Relaxed structures: Im-3m Nb(100) on P4/nmm NdOBr(001)

8 cells of Nb(100) on 5 of NdOBr(001), with [011] along [120]; the film is strained by −2.9% and −2.9% in the plane and +3.5% along its normal. The learned potential PET-MAD placed the film on the substrate, for up to three pairs of terminations. DFT then relaxed up to 6 Å on each side of the interface, with the rest of the substrate held and the rest of the film rigid, and the same atoms of each slab alone.

The interface (Br30Nb56Nd30O30), relaxed in r2SCAN+rVV10:
146
Lattice="4.0469 8.0938 0 -8.0938 4.0469 0 0 0 48" pbc="T T F"
Br -6.072 4.049 7.392
Br -2.025 4.049 7.392
Br 2.022 4.049 7.392
Br -2.025 8.096 7.392
Br 2.022 8.096 7.392
Nd -4.046 2.024 9.02
Nd 0.001 2.024 9.02
Nd -4.046 6.071 9.02
Nd 0.001 6.071 9.02
Nd -4.046 10.118 9.02
O -2.019 2.025 10.255
O -8.09 4.048 10.258
O -4.043 4.048 10.258
O 0.004 4.049 10.258
O -6.066 6.071 10.255
O -2.019 6.071 10.255
O 2.028 6.071 10.255
O -4.043 8.095 10.258
O 0.004 8.095 10.258
O -2.019 10.118 10.255
Nd -6.069 4.049 11.498
Nd -2.022 4.049 11.498
Nd 2.025 4.049 11.498
Nd -2.022 8.096 11.498
Nd 2.025 8.096 11.498
Br -4.047 2.023 13.032
Br 0 2.023 13.032
Br -4.047 6.07 13.032
Br 0 6.07 13.032
Br -4.047 10.117 13.032
Br -6.07 4.047 15.144
Br -2.023 4.047 15.144
Br 2.023 4.047 15.144
Br -2.023 8.094 15.144
Br 2.023 8.094 15.144
Nd -4.047 2.023 16.658
Nd 0 2.023 16.658
Nd -4.047 6.07 16.658
Nd 0 6.07 16.658
Nd -4.047 10.117 16.658
O 0 0 17.838
O -2.023 2.023 17.838
O -4.047 4.047 17.838
O 0 4.047 17.838
O -6.07 6.07 17.838
O -2.023 6.07 17.838
O 2.023 6.07 17.838
O -4.047 8.094 17.838
O 0 8.094 17.838
O -2.023 10.117 17.838
Nd -6.07 4.047 19.018
Nd -2.023 4.047 19.018
Nd 2.023 4.047 19.018
Nd -2.023 8.094 19.018
Nd 2.023 8.094 19.018
Br -4.047 2.023 20.532
Br 0 2.023 20.532
Br -4.047 6.07 20.532
Br 0 6.07 20.532
Br -4.047 10.117 20.532
Br -6.07 4.047 22.644
Br -2.023 4.047 22.644
Br 2.023 4.047 22.644
Br -2.023 8.094 22.644
Br 2.023 8.094 22.644
Nd -4.045 6.072 24.134
Nd -0.002 10.114 24.132
Nd 0 2.022 24.163
Nd 0.013 6.068 24.171
Nd -4.061 10.117 24.172
O -2.024 2.031 25.321
O -4.047 4.046 25.304
O -6.069 6.059 25.326
O -2.016 6.06 25.331
O -4.054 8.084 25.318
O 0.006 8.102 25.314
O -2.031 10.127 25.33
O 0.003 4.046 25.374
O 2.022 6.069 25.397
O 4.044 8.091 25.375
Nd -6.055 4.046 26.5
Nd -2.038 4.043 26.499
Nd -6.064 8.07 26.539
Nd -2.023 8.094 26.496
Nd 2.014 8.115 26.538
Br -4.054 2.059 27.942
Br -0.005 2.015 28.026
Br -4.027 6.032 27.95
Br -0.048 6.253 28.1
Br -4.007 9.933 28.102
Nb 0.154 0.534 30.441
Nb -1.619 6.569 30.426
Nb -0.185 3.47 30.45
Nb 1.346 7.306 30.461
Nb -5.446 8.838 30.462
Nb -2.509 9.571 30.455
Nb -3.587 2.443 30.621
Nb -4.554 5.618 30.614
Nb -5.61 3.538 32.096
Nb -2.517 4.523 32.092
Nb -0.511 8.552 32.147
Nb -1.537 1.5 32.17
Nb 0.498 5.528 32.232
Nb -6.59 6.559 32.179
Nb -3.572 7.601 32.156
Nb -4.587 10.629 32.234
Nb -3.548 2.535 33.793
Nb -4.574 5.53 33.795
Nb -1.563 6.573 33.81
Nb -2.512 9.588 33.812
Nb -0.52 3.543 33.855
Nb -7.604 4.521 33.852
Nb 1.486 7.57 33.896
Nb -5.563 8.589 33.901
Nb -1.531 1.505 35.54
Nb -5.578 3.528 35.54
Nb -2.543 4.54 35.54
Nb 0.493 5.552 35.54
Nb -6.59 6.563 35.54
Nb -3.554 7.575 35.54
Nb -0.519 8.587 35.54
Nb -4.566 10.61 35.54
Nb -3.555 2.516 37.246
Nb -0.52 3.527 37.246
Nb -7.602 4.539 37.246
Nb -4.567 5.551 37.246
Nb -1.532 6.563 37.246
Nb 1.503 7.574 37.246
Nb -5.579 8.586 37.246
Nb -2.544 9.598 37.246
Nb -1.531 1.503 38.937
Nb -5.578 3.526 38.937
Nb -2.543 4.538 38.937
Nb 0.492 5.55 38.937
Nb -6.59 6.561 38.937
Nb -3.555 7.573 38.937
Nb -0.52 8.585 38.937
Nb -4.566 10.608 38.937
Nb -3.556 2.512 40.501
Nb -0.52 3.524 40.501
Nb -7.603 4.535 40.501
Nb -4.567 5.547 40.501
Nb -1.532 6.559 40.501
Nb 1.503 7.571 40.501
Nb -5.579 8.582 40.501
Nb -2.544 9.594 40.501

The strained slab of Im-3m Nb(100) alone (Nb56), relaxed in r2SCAN+rVV10:
56
Lattice="4.0469 8.0938 0 -8.0938 4.0469 0 0 0 23.04" pbc="T T F"
Nb -3.572 2.5 6.504
Nb -0.536 3.511 6.504
Nb -7.619 4.523 6.504
Nb -4.583 5.535 6.504
Nb -1.548 6.546 6.504
Nb 1.487 7.558 6.504
Nb -5.595 8.57 6.504
Nb -2.56 9.581 6.504
Nb -1.549 1.49 8.123
Nb -5.596 3.514 8.123
Nb -2.561 4.525 8.123
Nb 0.474 5.537 8.123
Nb -6.608 6.549 8.123
Nb -3.573 7.56 8.123
Nb -0.538 8.572 8.123
Nb -4.585 10.596 8.123
Nb -3.573 2.503 9.787
Nb -0.538 3.515 9.787
Nb -7.62 4.527 9.787
Nb -4.585 5.538 9.787
Nb -1.55 6.55 9.787
Nb 1.485 7.562 9.787
Nb -5.597 8.573 9.787
Nb -2.562 9.585 9.787
Nb -1.55 1.492 11.518
Nb -5.597 3.516 11.518
Nb -2.562 4.527 11.518
Nb 0.473 5.539 11.518
Nb -6.609 6.551 11.518
Nb -3.574 7.563 11.518
Nb -0.538 8.574 11.518
Nb -4.585 10.598 11.518
Nb -3.575 2.503 13.224
Nb -0.54 3.515 13.224
Nb -7.622 4.526 13.224
Nb -4.587 5.538 13.224
Nb -1.551 6.55 13.224
Nb 1.484 7.562 13.224
Nb -5.598 8.573 13.224
Nb -2.563 9.585 13.224
Nb -1.551 1.49 14.915
Nb -5.598 3.514 14.915
Nb -2.562 4.525 14.915
Nb 0.473 5.537 14.915
Nb -6.609 6.549 14.915
Nb -3.574 7.561 14.915
Nb -0.539 8.572 14.915
Nb -4.586 10.596 14.915
Nb -3.575 2.499 16.479
Nb -0.54 3.511 16.479
Nb -7.622 4.523 16.479
Nb -4.587 5.535 16.479
Nb -1.552 6.546 16.479
Nb 1.484 7.558 16.479
Nb -5.598 8.57 16.479
Nb -2.563 9.582 16.479
